Relaxed structures: P42/mnm ZnF2(101) on Cmc21 Mg2PN3(100)

1 cell of ZnF2(101) on 1 of Mg2PN3(100), with [010] along [001]; the film is strained by +0.1% and +0.1% in the plane and +0.0% along its normal. The learned potential PET-MAD placed the film on the substrate, for up to three pairs of terminations. DFT then relaxed up to 6 Å on each side of the interface, with the rest of the substrate held and the rest of the film rigid, and the same atoms of each slab alone.

The interface (28 F, 16 Mg, 24 N, 8 P and 14 Zn atoms), relaxed in r2SCAN+rVV10:
90
Lattice="4.6866 0 0 0 5.6369 0 0 0 50.4" pbc="T T F"
Mg 2.381 1.897 7.288
Mg 0.037 3.744 7.289
N 4.471 1.73 7.392
N 2.129 3.909 7.394
N 1.771 0.615 8.783
P 0.104 0.933 8.759
P 2.447 4.706 8.761
N 4.113 5.025 8.784
N 4.456 1.713 10.148
N 2.111 3.925 10.149
Mg 2.335 1.876 10.377
Mg 4.677 3.761 10.375
Mg 4.679 0.936 12.05
Mg 2.336 4.701 12.05
N 2.107 1.11 12.273
N 4.45 4.527 12.273
P 2.444 1.905 13.636
N 4.107 2.199 13.636
N 1.763 3.438 13.636
P 0.101 3.732 13.636
N 2.107 1.11 14.999
N 4.45 4.527 14.999
Mg 4.679 0.936 15.221
Mg 2.336 4.701 15.221
Mg 2.336 1.882 16.9
Mg 4.679 3.755 16.9
N 4.45 1.709 17.122
N 2.107 3.928 17.122
N 1.763 0.62 18.485
P 0.101 0.913 18.485
P 2.444 4.724 18.485
N 4.107 5.017 18.485
N 4.45 1.709 19.848
N 2.107 3.928 19.848
Mg 2.331 1.88 20.079
Mg 4.675 3.756 20.074
Mg 2.339 4.701 21.748
Mg 4.672 0.938 21.757
N 2.11 1.102 21.984
N 4.445 4.527 21.977
N 4.098 2.207 23.347
N 1.776 3.441 23.313
P 0.12 3.735 23.341
P 2.43 1.911 23.352
N 2.045 1.11 24.708
N 4.539 4.565 24.693
Mg 4.667 0.953 24.861
Mg 2.328 4.697 24.917
F 2.735 3.474 26.321
F 3.988 0.682 26.598
Zn 2.201 1.619 26.736
Zn 4.571 4.327 26.749
F 1.506 5.425 27.392
F 0.614 2.639 27.497
F 3.763 4.399 28.633
F 2.891 1.634 28.686
Zn 2.21 5.485 29.345
Zn 4.496 2.656 29.376
F 0.694 0.969 30.102
F 1.299 3.818 30.109
F 3.569 2.543 31.158
F 3.116 5.362 31.161
Zn 4.514 0.928 31.957
Zn 2.171 3.745 31.957
F 1.225 2.13 32.758
F 0.774 4.95 32.755
F 3.569 0.8 33.762
F 3.116 3.62 33.764
Zn 2.171 2.003 34.561
Zn 4.514 4.822 34.56
F 1.225 0.388 35.361
F 0.774 3.208 35.359
F 3.116 1.878 36.368
F 3.569 4.695 36.365
Zn 2.171 0.261 37.165
Zn 4.514 3.08 37.164
F 0.774 1.466 37.962
F 1.225 4.283 37.965
F 3.106 0.161 38.974
F 3.581 2.981 38.975
Zn 4.482 1.362 39.777
Zn 2.206 4.181 39.778
F 1.244 2.549 40.48
F 0.76 5.368 40.481
F 3.578 1.229 41.641
F 3.112 4.046 41.641
Zn 2.029 2.375 42.319
Zn 4.663 5.192 42.316
F 1.222 0.821 43.108
F 0.782 3.638 43.106

The strained slab of P42/mnm ZnF2(101) alone (28 F and 14 Zn atoms), relaxed in r2SCAN+rVV10:
42
Lattice="4.6866 0 0 0 5.6369 0 0 0 30.24" pbc="T T F"
F 3.553 0.356 6.574
F 3.11 3.175 6.578
Zn 2.305 1.615 7.365
Zn 4.358 4.435 7.365
F 0.753 2.755 8.038
F 1.226 5.572 8.041
F 3.09 1.435 9.201
F 3.578 4.255 9.203
Zn 4.538 2.622 9.901
Zn 2.127 5.439 9.904
F 0.751 1.002 10.702
F 1.23 3.817 10.703
F 3.561 2.518 11.716
F 3.107 5.338 11.718
Zn 4.506 0.903 12.514
Zn 2.163 3.72 12.515
F 1.216 2.106 13.315
F 0.766 4.926 13.313
F 3.561 0.776 14.319
F 3.107 3.595 14.322
Zn 2.163 1.978 15.118
Zn 4.506 4.798 15.118
F 1.216 0.363 15.919
F 0.766 3.183 15.916
F 3.107 1.853 16.925
F 3.561 4.671 16.923
Zn 2.163 0.236 17.722
Zn 4.506 3.056 17.721
F 0.766 1.441 18.52
F 1.216 4.258 18.522
F 3.098 0.137 19.531
F 3.572 2.957 19.533
Zn 4.474 1.338 20.334
Zn 2.197 4.157 20.335
F 1.236 2.524 21.038
F 0.752 5.344 21.038
F 3.57 1.204 22.199
F 3.103 4.022 22.198
Zn 2.021 2.35 22.876
Zn 4.655 5.168 22.874
F 1.213 0.796 23.666
F 0.774 3.614 23.664
